Relaxed structures from a DFT study of Hf(NEtMe)4 adsorbed on bare Cu(111)

They can include metastable forms and reference structures, such as a clean host or a free molecule. Learned potentials proposed many of the starting structures, and made any amorphous part.

A slab (C12Cu108H32HfN4), relaxed in r2SCAN+rVV10 with the first 54 atoms held:
157
Lattice="13.0813 0 0 -6.5407 11.3288 0 0 0 30" pbc="T T F"
Cu 2.907 0 5
Cu 7.267 0 5
Cu 11.628 0 5
Cu 0.727 1.259 5
Cu 5.087 1.259 5
Cu 9.448 1.259 5
Cu -1.454 2.518 5
Cu 2.907 2.518 5
Cu 7.267 2.518 5
Cu 0.727 3.776 5
Cu 5.087 3.776 5
Cu 9.448 3.776 5
Cu -1.454 5.035 5
Cu 2.907 5.035 5
Cu 7.267 5.035 5
Cu -3.634 6.294 5
Cu 0.727 6.294 5
Cu 5.087 6.294 5
Cu -1.454 7.553 5
Cu 2.907 7.553 5
Cu 7.267 7.553 5
Cu -3.634 8.811 5
Cu 0.727 8.811 5
Cu 5.087 8.811 5
Cu -5.814 10.07 5
Cu -1.454 10.07 5
Cu 2.907 10.07 5
Cu 1.454 0 7.056
Cu 5.814 0 7.056
Cu 10.174 0 7.056
Cu -0.727 1.259 7.056
Cu 3.634 1.259 7.056
Cu 7.994 1.259 7.056
Cu 1.454 2.518 7.056
Cu 5.814 2.518 7.056
Cu 10.174 2.518 7.056
Cu -0.727 3.776 7.056
Cu 3.634 3.776 7.056
Cu 7.994 3.776 7.056
Cu -2.907 5.035 7.056
Cu 1.454 5.035 7.056
Cu 5.814 5.035 7.056
Cu -0.727 6.294 7.056
Cu 3.634 6.294 7.056
Cu 7.994 6.294 7.056
Cu -2.907 7.553 7.056
Cu 1.454 7.553 7.056
Cu 5.814 7.553 7.056
Cu -5.087 8.811 7.056
Cu -0.727 8.811 7.056
Cu 3.634 8.811 7.056
Cu -2.907 10.07 7.056
Cu 1.454 10.07 7.056
Cu 5.814 10.07 7.056
Cu 2.174 1.246 9.086
Cu 6.536 1.245 9.093
Cu 10.895 1.25 9.085
Cu 0.006 2.526 9.132
Cu 4.36 2.508 9.083
Cu 8.716 2.499 9.088
Cu -2.176 3.79 9.136
Cu 2.145 3.766 9.134
Cu 6.539 3.762 9.09
Cu 4.349 5.021 9.09
Cu 8.713 5.021 9.087
Cu -2.174 6.259 9.13
Cu 2.16 6.28 9.097
Cu 6.533 6.282 9.094
Cu 0.003 7.524 9.099
Cu 4.356 7.538 9.091
Cu 8.713 7.545 9.084
Cu -2.186 8.798 9.086
Cu 2.173 8.799 9.089
Cu 6.53 8.798 9.092
Cu -4.372 10.062 9.089
Cu -0.01 10.06 9.089
Cu 4.35 10.054 9.092
Cu -2.186 11.318 9.092
Cu 2.173 11.313 9.095
Cu 6.526 11.313 9.084
Cu -0.024 4.998 9.256
Cu 0.725 1.202 11.087
Cu 5.092 1.233 11.133
Cu 9.435 1.236 11.13
Cu 2.935 2.472 11.087
Cu 7.252 2.496 11.136
Cu 11.607 2.49 11.097
Cu 5.087 3.76 11.118
Cu 9.407 3.75 11.101
Cu 2.912 5.038 11.107
Cu 7.243 5.016 11.132
Cu 5.082 6.279 11.131
Cu 9.396 6.288 11.086
Cu 7.243 7.541 11.133
Cu -1.452 7.564 11.091
Cu 2.912 7.554 11.11
Cu -3.646 8.801 11.116
Cu 0.723 8.817 11.105
Cu 5.078 8.799 11.136
Cu 7.256 10.039 11.13
Cu -1.464 10.061 11.131
Cu 2.9 10.058 11.139
Cu -3.635 11.296 11.129
Cu 0.722 11.316 11.136
Cu 5.071 11.305 11.123
Cu 0.744 6.291 11.213
Cu 0.743 3.729 11.422
Cu -1.493 5.055 11.447
H 3.012 2.653 13.23
H 1.121 1.169 13.44
H -2.523 7.208 13.369
H 0.43 8.78 13.43
H 9.565 3.792 13.5
H 9.239 6.068 13.49
H -0.51 1.817 13.57
N 1.029 3.275 13.619
N -1.929 5.201 13.582
H 3.898 6.028 13.639
H 2.772 8.227 13.637
H 2.834 4.325 13.689
H 11.143 3.086 13.792
C 0.51 1.945 13.933
C 2.466 3.322 13.929
C -2.848 6.309 13.906
C 10.52 3.95 14.027
Hf 0.171 5.176 14.01
H -0.783 7.645 13.985
N 1.208 6.932 14.136
C 0.23 8.003 14.191
C 2.516 7.497 14.43
C 3.655 6.517 14.587
H 4.551 7.056 14.901
H 0.529 1.736 15.007
H 10.315 3.953 15.102
H 0.222 8.499 15.174
H 3.434 5.755 15.338
C 2.865 2.947 15.35
C -2.996 6.631 15.389
H 2.423 8.093 15.353
H 2.717 1.885 15.546
H 3.928 3.159 15.484
H -3.686 7.47 15.5
H -2.04 6.909 15.835
H -0.843 3.069 15.942
H 9.681 5.793 15.957
H 2.3 3.524 16.083
N 0.04 4.984 16.055
H 0.548 6.944 16.549
C -0.502 3.792 16.683
C 0.339 6.001 17.054
H 0.234 3.274 17.314
H -1.363 4.037 17.323
H 2.437 5.563 17.39
H -0.555 6.167 17.678
C 1.518 5.674 17.968
H 1.359 4.755 18.534
H 1.667 6.481 18.689

A slab (C12Cu108H32HfN4), relaxed in r2SCAN+rVV10 with the first 54 atoms held:
157
Lattice="13.0813 0 0 -6.5407 11.3288 0 0 0 30" pbc="T T F"
Cu 2.907 0 5
Cu 7.267 0 5
Cu 11.628 0 5
Cu 0.727 1.259 5
Cu 5.087 1.259 5
Cu 9.448 1.259 5
Cu -1.454 2.518 5
Cu 2.907 2.518 5
Cu 7.267 2.518 5
Cu 0.727 3.776 5
Cu 5.087 3.776 5
Cu 9.448 3.776 5
Cu -1.454 5.035 5
Cu 2.907 5.035 5
Cu 7.267 5.035 5
Cu -3.634 6.294 5
Cu 0.727 6.294 5
Cu 5.087 6.294 5
Cu -1.454 7.553 5
Cu 2.907 7.553 5
Cu 7.267 7.553 5
Cu -3.634 8.811 5
Cu 0.727 8.811 5
Cu 5.087 8.811 5
Cu -5.814 10.07 5
Cu -1.454 10.07 5
Cu 2.907 10.07 5
Cu 1.454 0 7.056
Cu 5.814 0 7.056
Cu 10.174 0 7.056
Cu -0.727 1.259 7.056
Cu 3.634 1.259 7.056
Cu 7.994 1.259 7.056
Cu 1.454 2.518 7.056
Cu 5.814 2.518 7.056
Cu 10.174 2.518 7.056
Cu -0.727 3.776 7.056
Cu 3.634 3.776 7.056
Cu 7.994 3.776 7.056
Cu -2.907 5.035 7.056
Cu 1.454 5.035 7.056
Cu 5.814 5.035 7.056
Cu -0.727 6.294 7.056
Cu 3.634 6.294 7.056
Cu 7.994 6.294 7.056
Cu -2.907 7.553 7.056
Cu 1.454 7.553 7.056
Cu 5.814 7.553 7.056
Cu -5.087 8.811 7.056
Cu -0.727 8.811 7.056
Cu 3.634 8.811 7.056
Cu -2.907 10.07 7.056
Cu 1.454 10.07 7.056
Cu 5.814 10.07 7.056
Cu 2.169 1.248 9.088
Cu 6.529 1.244 9.091
Cu 10.887 1.241 9.084
Cu -0.011 2.504 9.085
Cu 4.352 2.507 9.091
Cu 8.713 2.498 9.086
Cu -2.171 3.792 9.134
Cu 2.172 3.765 9.081
Cu 6.536 3.759 9.091
Cu 4.356 5.024 9.089
Cu 8.721 5.023 9.083
Cu 2.156 6.283 9.101
Cu 6.536 6.281 9.086
Cu -0.025 7.538 9.148
Cu 4.356 7.539 9.091
Cu 8.72 7.534 9.087
Cu -2.174 8.77 9.136
Cu 2.173 8.799 9.083
Cu 6.533 8.8 9.094
Cu -4.369 10.059 9.087
Cu -0.007 10.057 9.088
Cu 4.352 10.054 9.096
Cu -2.194 11.32 9.085
Cu 2.174 11.312 9.09
Cu 6.528 11.314 9.093
Cu -0.029 5.03 9.151
Cu -2.147 6.279 9.23
Cu 0.717 1.23 11.123
Cu 9.433 1.233 11.133
Cu 5.075 1.255 11.132
Cu 2.9 2.49 11.125
Cu 7.249 2.493 11.132
Cu 11.612 2.457 11.092
Cu 0.73 3.742 11.089
Cu 9.414 3.739 11.087
Cu 5.08 3.754 11.131
Cu 2.905 5.006 11.093
Cu 7.236 5.014 11.112
Cu 5.076 6.277 11.126
Cu 9.41 6.271 11.111
Cu 2.905 7.546 11.105
Cu 7.24 7.534 11.124
Cu -3.677 8.804 11.093
Cu 0.744 8.813 11.105
Cu 5.075 8.792 11.139
Cu -1.466 10.095 11.086
Cu 2.902 10.057 11.139
Cu 7.244 10.056 11.136
Cu -3.654 11.317 11.126
Cu 0.726 11.324 11.122
Cu 5.073 11.3 11.137
Cu 0.708 6.279 11.196
Cu -1.451 7.572 11.436
Cu -1.482 4.959 11.489
H 8.865 5.015 13.19
H 2.351 4.588 13.317
H -1.54 10.166 13.333
H -3.524 8.9 13.372
H -0.533 2.57 13.5
H 0.03 9.412 13.509
H 0.548 3.933 13.637
H 3.486 5.898 13.552
N -1.582 8.076 13.612
H 10.201 2.867 13.708
N -1.524 4.457 13.666
H -3.494 7.167 13.692
H 2.563 8.149 13.691
C -3.008 8.109 13.947
C -0.991 9.392 13.905
C -0.415 3.545 13.995
C 2.621 5.394 14.015
Hf -0.518 6.282 14.057
N 1.522 6.342 14.113
C 10.351 3.823 14.234
C 9.061 4.61 14.193
H 8.227 3.946 14.425
C 2.013 7.656 14.509
H 1.191 8.317 14.802
H 9.038 5.436 14.902
H -3.182 8.32 15.008
H -0.351 3.38 15.081
H 3.888 4.078 15.145
H 10.575 3.566 15.281
C 3.056 4.761 15.331
H 2.681 7.59 15.376
C -0.991 9.796 15.377
H -0.411 10.713 15.495
H -1.998 9.994 15.747
H 2.239 4.193 15.78
H -2.811 6.462 15.961
H -0.547 9.017 16.002
H 3.392 5.507 16.054
N -0.719 6.267 16.101
H 1.288 6.352 16.627
C -2.031 6.367 16.714
C 0.322 6.26 17.119
H -2.283 5.489 17.323
H 0.421 4.112 17.384
H -2.1 7.251 17.367
H 0.203 7.145 17.767
C 0.337 5.011 17.998
H -0.564 4.923 18.606
H 1.192 5.04 18.678

A slab (C12Cu108H32HfN4), relaxed in r2SCAN+rVV10 with the first 54 atoms held:
157
Lattice="13.0813 0 0 -6.5407 11.3288 0 0 0 30" pbc="T T F"
Cu 2.907 0 5
Cu 7.267 0 5
Cu 11.628 0 5
Cu 0.727 1.259 5
Cu 5.087 1.259 5
Cu 9.448 1.259 5
Cu -1.454 2.518 5
Cu 2.907 2.518 5
Cu 7.267 2.518 5
Cu 0.727 3.776 5
Cu 5.087 3.776 5
Cu 9.448 3.776 5
Cu -1.454 5.035 5
Cu 2.907 5.035 5
Cu 7.267 5.035 5
Cu -3.634 6.294 5
Cu 0.727 6.294 5
Cu 5.087 6.294 5
Cu -1.454 7.553 5
Cu 2.907 7.553 5
Cu 7.267 7.553 5
Cu -3.634 8.811 5
Cu 0.727 8.811 5
Cu 5.087 8.811 5
Cu -5.814 10.07 5
Cu -1.454 10.07 5
Cu 2.907 10.07 5
Cu 1.454 0 7.056
Cu 5.814 0 7.056
Cu 10.174 0 7.056
Cu -0.727 1.259 7.056
Cu 3.634 1.259 7.056
Cu 7.994 1.259 7.056
Cu 1.454 2.518 7.056
Cu 5.814 2.518 7.056
Cu 10.174 2.518 7.056
Cu -0.727 3.776 7.056
Cu 3.634 3.776 7.056
Cu 7.994 3.776 7.056
Cu -2.907 5.035 7.056
Cu 1.454 5.035 7.056
Cu 5.814 5.035 7.056
Cu -0.727 6.294 7.056
Cu 3.634 6.294 7.056
Cu 7.994 6.294 7.056
Cu -2.907 7.553 7.056
Cu 1.454 7.553 7.056
Cu 5.814 7.553 7.056
Cu -5.087 8.811 7.056
Cu -0.727 8.811 7.056
Cu 3.634 8.811 7.056
Cu -2.907 10.07 7.056
Cu 1.454 10.07 7.056
Cu 5.814 10.07 7.056
Cu 2.174 1.247 9.098
Cu 6.533 1.243 9.098
Cu 10.894 1.245 9.099
Cu -0.005 2.505 9.101
Cu 4.355 2.502 9.098
Cu 8.713 2.504 9.097
Cu 2.174 3.764 9.101
Cu 6.534 3.763 9.1
Cu 10.898 3.762 9.111
Cu -0.013 5.021 9.111
Cu 4.357 5.021 9.097
Cu 8.713 5.026 9.106
Cu -2.188 6.278 9.102
Cu 2.176 6.28 9.097
Cu 6.534 6.282 9.105
Cu -0.006 7.541 9.093
Cu 4.354 7.54 9.099
Cu 8.714 7.536 9.111
Cu -2.185 8.8 9.093
Cu 2.177 8.797 9.097
Cu 6.534 8.798 9.102
Cu -4.368 10.058 9.097
Cu -0.006 10.057 9.096
Cu 4.351 10.056 9.097
Cu -2.188 11.317 9.098
Cu 2.172 11.312 9.097
Cu 6.531 11.318 9.096
Cu 0.725 1.231 11.135
Cu 5.079 1.238 11.142
Cu 9.432 1.232 11.129
Cu 2.902 2.495 11.138
Cu 7.253 2.492 11.134
Cu 11.625 2.482 11.137
Cu 0.726 3.756 11.137
Cu 5.072 3.753 11.137
Cu 9.431 3.752 11.128
Cu 2.901 5.018 11.136
Cu 7.25 5.011 11.14
Cu 0.722 6.282 11.123
Cu 5.069 6.275 11.136
Cu -1.462 7.534 11.124
Cu 2.896 7.534 11.143
Cu 7.252 7.539 11.146
Cu -3.635 8.8 11.124
Cu 0.722 8.797 11.131
Cu 5.07 8.793 11.139
Cu 2.895 10.05 11.143
Cu -1.459 10.056 11.132
Cu 7.256 10.056 11.131
Cu -3.64 11.312 11.138
Cu 0.716 11.307 11.142
Cu 5.076 11.299 11.135
Cu -1.478 5.021 11.17
Cu 9.447 6.272 11.162
H -1.234 2.475 13.229
H 0.525 4.087 13.295
H 7.315 5.169 13.327
H 7.539 7.632 13.274
H -1.23 7.581 13.442
H 9.435 2.887 13.697
H -3.381 8.802 13.71
C -1.561 2.837 14.245
H 0.302 7.904 14.234
C 0.117 4.487 14.255
H 0.365 5.549 14.282
C 8 7.607 14.299
H -1.029 9.082 14.343
H -4.762 9.731 14.288
H 9.969 1.352 14.362
N -1.306 4.25 14.354
C 7.709 5.262 14.366
C -0.786 8.008 14.36
C 10.081 2.434 14.459
N 8.662 6.34 14.487
C -4.188 8.816 14.451
H 8.148 4.295 14.624
H -0.905 2.282 14.938
H 6.832 5.419 15.011
H 7.136 7.679 14.98
H 0.68 3.972 15.05
Hf -2.523 5.782 15.118
H -3.733 8.855 15.444
H 9.728 2.732 15.451
N -1.31 7.338 15.53
H 1.312 7.974 16.276
C -0.807 7.867 16.786
H -0.951 8.959 16.807
N 10.127 5.105 16.969
H 8.101 5.562 17.039
C 0.663 7.545 17.041
H -1.05 4.223 17.082
H 0.818 6.463 17.051
H -1.413 7.45 17.594
C -1.929 4.39 17.711
C 8.903 5.295 17.732
H 10.79 3.406 18.044
H 0.981 7.946 18.006
H 8.614 4.341 18.201
H -3.863 7.344 18.345
H -1.593 4.937 18.601
C 9.004 6.377 18.804
H 8.064 6.461 19.355
H -3.289 6.16 19.526

The free adsorbate (C12H32HfN4), relaxed in r2SCAN+rVV10:
49
C12H32HfN4
Hf -0.148 0.129 -0.19
C 2.062 -3.141 0.472
C 2.235 -1.782 -0.203
N 1.065 -1.325 -0.931
C 0.852 -2.024 -2.181
H 1.23 -3.101 1.179
H 1.853 -3.925 -0.257
H 2.966 -3.425 1.015
H 3.104 -1.814 -0.88
H 2.481 -1.039 0.568
H -0.017 -1.613 -2.701
H 1.72 -1.918 -2.85
H 0.673 -3.1 -2.048
C 1.653 -0.405 3.518
C 0.885 0.586 2.644
N -0.18 -0.007 1.852
C -1.266 -0.529 2.656
H 2.064 -1.215 2.912
H 1.01 -0.847 4.279
H 2.477 0.095 4.031
H 0.477 1.384 3.288
H 1.59 1.079 1.961
H -0.975 -1.401 3.257
H -2.096 -0.839 2.017
H -1.653 0.231 3.353
C 2.503 1.536 -2.136
C 1.631 2.566 -1.446
N 0.546 1.973 -0.697
C -0.278 2.983 -0.053
H 1.916 0.929 -2.828
H 2.963 0.861 -1.412
H 3.297 2.028 -2.7
H 2.253 3.185 -0.776
H 1.223 3.262 -2.197
H -1.088 2.519 0.528
H -0.752 3.656 -0.783
H 0.3 3.604 0.648
C -4.135 1.192 -0.843
C -2.893 0.8 -1.64
N -2.013 -0.123 -0.949
C -2.558 -1.46 -0.8
H -4.735 1.917 -1.397
H -3.849 1.639 0.111
H -4.77 0.329 -0.635
H -2.321 1.702 -1.878
H -3.206 0.366 -2.604
H -2.841 -1.892 -1.771
H -3.441 -1.499 -0.148
H -1.808 -2.129 -0.358

A slab (C12Cu108H32HfN4), relaxed in rev-vdW-DF2 with the first 54 atoms held:
157
Lattice="13.2553 0 0 -6.6277 11.4794 0 0 0 30.399" pbc="T T F"
Cu 2.946 0 5.066
Cu 7.364 0 5.066
Cu 11.783 0 5.066
Cu 0.737 1.276 5.066
Cu 5.155 1.276 5.066
Cu 9.574 1.276 5.066
Cu -1.473 2.551 5.066
Cu 2.946 2.551 5.066
Cu 7.364 2.551 5.066
Cu 0.737 3.826 5.066
Cu 5.155 3.826 5.066
Cu 9.574 3.826 5.066
Cu -1.473 5.102 5.066
Cu 2.946 5.102 5.066
Cu 7.364 5.102 5.066
Cu -3.682 6.378 5.066
Cu 0.737 6.378 5.066
Cu 5.155 6.378 5.066
Cu -1.473 7.654 5.066
Cu 2.946 7.654 5.066
Cu 7.364 7.654 5.066
Cu -3.682 8.928 5.066
Cu 0.737 8.928 5.066
Cu 5.155 8.928 5.066
Cu -5.891 10.204 5.066
Cu -1.473 10.204 5.066
Cu 2.946 10.204 5.066
Cu 1.473 0 7.15
Cu 5.891 0 7.15
Cu 10.309 0 7.15
Cu -0.737 1.276 7.15
Cu 3.682 1.276 7.15
Cu 8.1 1.276 7.15
Cu 1.473 2.551 7.15
Cu 5.891 2.551 7.15
Cu 10.309 2.551 7.15
Cu -0.737 3.826 7.15
Cu 3.682 3.826 7.15
Cu 8.1 3.826 7.15
Cu -2.946 5.102 7.15
Cu 1.473 5.102 7.15
Cu 5.891 5.102 7.15
Cu -0.737 6.378 7.15
Cu 3.682 6.378 7.15
Cu 8.1 6.378 7.15
Cu -2.946 7.654 7.15
Cu 1.473 7.654 7.15
Cu 5.891 7.654 7.15
Cu -5.155 8.928 7.15
Cu -0.737 8.928 7.15
Cu 3.682 8.928 7.15
Cu -2.946 10.204 7.15
Cu 1.473 10.204 7.15
Cu 5.891 10.204 7.15
Cu 2.201 1.258 9.202
Cu 6.62 1.258 9.214
Cu 11.038 1.263 9.204
Cu 4.415 2.537 9.201
Cu 8.829 2.527 9.205
Cu 0.003 2.559 9.249
Cu 6.622 3.808 9.21
Cu 4.403 5.084 9.209
Cu 8.825 5.083 9.202
Cu -2.203 6.336 9.247
Cu 2.181 6.359 9.217
Cu 6.617 6.361 9.213
Cu -0.001 7.617 9.219
Cu 4.41 7.634 9.209
Cu 8.826 7.643 9.202
Cu -2.218 8.91 9.205
Cu 2.199 8.912 9.206
Cu 6.614 8.911 9.213
Cu -4.432 10.191 9.21
Cu -0.013 10.189 9.207
Cu 4.406 10.185 9.213
Cu -2.218 11.464 9.213
Cu 2.199 11.46 9.215
Cu 6.61 11.459 9.202
Cu -2.206 3.836 9.254
Cu 2.169 3.813 9.252
Cu -0.029 5.06 9.389
Cu 0.731 1.218 11.228
Cu 2.965 2.5 11.228
Cu 11.762 2.519 11.245
Cu 9.529 3.794 11.241
Cu 9.519 6.362 11.224
Cu -1.478 7.652 11.239
Cu 0.727 8.926 11.248
Cu 5.153 1.244 11.284
Cu 9.558 1.248 11.279
Cu 7.344 2.523 11.286
Cu 5.147 3.804 11.269
Cu 2.943 5.099 11.254
Cu 7.336 5.076 11.283
Cu 5.144 6.356 11.28
Cu 2.943 7.646 11.253
Cu 7.337 7.634 11.284
Cu -3.698 8.909 11.268
Cu 5.141 8.909 11.286
Cu -1.489 10.186 11.281
Cu 2.934 10.184 11.289
Cu 7.349 10.169 11.282
Cu -3.69 11.442 11.281
Cu 0.726 11.459 11.286
Cu 5.136 11.451 11.275
Cu 0.744 6.366 11.381
Cu 0.748 3.78 11.595
Cu -1.517 5.11 11.629
H 3.033 2.725 13.423
H 1.147 1.241 13.646
H -2.576 7.236 13.583
H 0.334 8.87 13.616
H 9.705 3.808 13.686
H 9.365 6.071 13.672
H -0.495 1.89 13.79
N 1.052 3.353 13.849
N -1.961 5.226 13.804
H 2.693 8.347 13.815
H 2.866 4.411 13.885
H 3.861 6.156 13.855
H 11.294 3.096 13.974
C 2.498 3.402 14.135
C -2.902 6.325 14.114
C 0.534 2.016 14.153
C 10.664 3.96 14.224
Hf 0.148 5.242 14.231
H -0.869 7.717 14.195
N 1.143 7.035 14.347
C 0.147 8.095 14.393
C 2.449 7.623 14.627
C 3.608 6.661 14.801
H 4.501 7.228 15.105
H 0.555 1.794 15.234
H 10.451 3.941 15.306
H 0.135 8.606 15.378
H 2.35 8.24 15.547
C 2.921 3.028 15.556
H 3.404 5.906 15.574
C -3.091 6.64 15.599
H 3.995 3.241 15.673
H -3.808 7.469 15.698
H 2.774 1.959 15.761
H -2.146 6.94 16.074
H -0.842 3.131 16.184
H 9.76 5.785 16.159
H 2.366 3.612 16.303
N 0.029 5.064 16.287
H 0.525 7.042 16.766
C -0.506 3.868 16.924
C 0.319 6.095 17.282
H 0.239 3.358 17.566
H -1.377 4.113 17.567
H 2.429 5.669 17.639
H -0.587 6.263 17.905
C 1.497 5.786 18.212
H 1.337 4.869 18.797
H 1.638 6.613 18.924

A slab (C12Cu108H32HfN4), relaxed in vdW-DF2 with the first 54 atoms held:
157
Lattice="13.7917 0 0 -6.8958 11.9439 0 0 0 31.629" pbc="T T F"
Cu 3.065 0 5.271
Cu 7.662 0 5.271
Cu 12.259 0 5.271
Cu 0.766 1.327 5.271
Cu 5.363 1.327 5.271
Cu 9.961 1.327 5.271
Cu -1.533 2.655 5.271
Cu 3.065 2.655 5.271
Cu 7.662 2.655 5.271
Cu 0.767 3.981 5.271
Cu 5.363 3.981 5.271
Cu 9.961 3.981 5.271
Cu -1.533 5.308 5.271
Cu 3.065 5.308 5.271
Cu 7.662 5.308 5.271
Cu -3.831 6.636 5.271
Cu 0.766 6.636 5.271
Cu 5.363 6.636 5.271
Cu -1.533 7.963 5.271
Cu 3.065 7.963 5.271
Cu 7.662 7.963 5.271
Cu -3.831 9.289 5.271
Cu 0.767 9.289 5.271
Cu 5.363 9.289 5.271
Cu -6.13 10.617 5.271
Cu -1.533 10.617 5.271
Cu 3.065 10.617 5.271
Cu 1.533 0 7.439
Cu 6.13 0 7.439
Cu 10.726 0 7.439
Cu -0.766 1.327 7.439
Cu 3.831 1.327 7.439
Cu 8.428 1.327 7.439
Cu 1.533 2.655 7.439
Cu 6.13 2.655 7.439
Cu 10.726 2.655 7.439
Cu -0.766 3.981 7.439
Cu 3.831 3.981 7.439
Cu 8.428 3.981 7.439
Cu -3.065 5.308 7.439
Cu 1.533 5.308 7.439
Cu 6.13 5.308 7.439
Cu -0.767 6.636 7.439
Cu 3.831 6.636 7.439
Cu 8.428 6.636 7.439
Cu -3.065 7.963 7.439
Cu 1.533 7.963 7.439
Cu 6.13 7.963 7.439
Cu -5.363 9.289 7.439
Cu -0.767 9.289 7.439
Cu 3.831 9.289 7.439
Cu -3.065 10.617 7.439
Cu 1.533 10.617 7.439
Cu 6.13 10.617 7.439
Cu 2.283 1.299 9.593
Cu 6.881 1.3 9.59
Cu 11.475 1.297 9.588
Cu -0.016 2.625 9.589
Cu 4.582 2.625 9.591
Cu 9.178 2.625 9.59
Cu 2.284 3.949 9.588
Cu 6.883 3.953 9.588
Cu 11.475 3.954 9.585
Cu -0.016 5.282 9.579
Cu 4.584 5.28 9.584
Cu 9.179 5.28 9.589
Cu -2.316 6.609 9.586
Cu 2.283 6.611 9.589
Cu 6.884 6.608 9.587
Cu -0.015 7.936 9.59
Cu 4.581 7.936 9.589
Cu 9.178 7.937 9.59
Cu -2.316 9.264 9.589
Cu 2.281 9.264 9.592
Cu 6.88 9.262 9.589
Cu -4.614 10.589 9.589
Cu -0.017 10.59 9.592
Cu 4.58 10.588 9.588
Cu -2.314 11.917 9.59
Cu 2.281 11.917 9.59
Cu 6.879 11.914 9.59
Cu 0.739 1.284 11.743
Cu 12.228 2.614 11.739
Cu 5.345 3.939 11.744
Cu 0.74 3.952 11.735
Cu -1.555 5.267 11.737
Cu 3.045 5.266 11.728
Cu 0.741 6.586 11.746
Cu 5.347 6.594 11.737
Cu 9.935 6.594 11.745
Cu -1.558 7.921 11.742
Cu 3.043 7.929 11.748
Cu 5.343 9.25 11.75
Cu 3.041 10.58 11.75
Cu -3.854 11.896 11.75
Cu 5.337 11.901 11.75
Cu 5.343 1.282 11.752
Cu 9.936 1.286 11.755
Cu 3.046 2.609 11.755
Cu 7.638 2.612 11.754
Cu 9.936 3.939 11.751
Cu 7.64 5.266 11.752
Cu 7.638 7.921 11.753
Cu -3.855 9.247 11.753
Cu 0.738 9.247 11.753
Cu -1.558 10.574 11.754
Cu 7.639 10.573 11.753
Cu 0.742 11.902 11.754
H 0.489 1.87 14.247
H 2.858 2.693 14.193
H 2.905 7.866 14.282
H 0.568 8.487 14.478
H -1.364 5.439 14.609
H 3.779 5.557 14.604
H -3.603 6.452 14.59
H 4.953 6.751 15.152
C 0.374 2.227 15.288
C 2.753 2.813 15.294
H 11.255 4.303 15.266
C 2.897 7.421 15.299
H -0.633 2.635 15.387
C 3.967 6.326 15.358
C -2.018 5.255 15.477
C -3.069 6.385 15.544
C 0.596 8.087 15.507
H 2.64 0.638 15.607
N 1.383 3.25 15.613
H 3.449 3.607 15.578
N 1.54 6.958 15.622
H 4.264 1.316 15.706
H -2.601 7.353 15.74
H -0.417 7.783 15.774
H 0.445 1.343 15.935
C 3.216 1.497 15.958
H 3.176 8.246 15.977
H 0.886 8.92 16.167
H 4.006 5.854 16.344
H 9.983 6.197 16.324
Hf 0.885 5.12 16.447
N -1.171 5.112 16.68
H 3.126 1.554 17.046
H 11.241 3.858 17.715
C -1.93 4.751 17.89
H -2.597 5.556 18.223
N 1.644 5.062 18.372
H 3.922 6.736 18.511
H 1.624 2.957 18.565
H 1.451 7.142 18.605
H -1.241 4.533 18.707
C 1.915 3.834 19.144
C 1.882 6.298 19.153
H 2.977 3.723 19.404
C 3.368 6.606 19.443
H 3.842 5.807 20.015
H 3.454 7.529 20.023
H 1.343 3.827 20.084
H 1.337 6.231 20.108
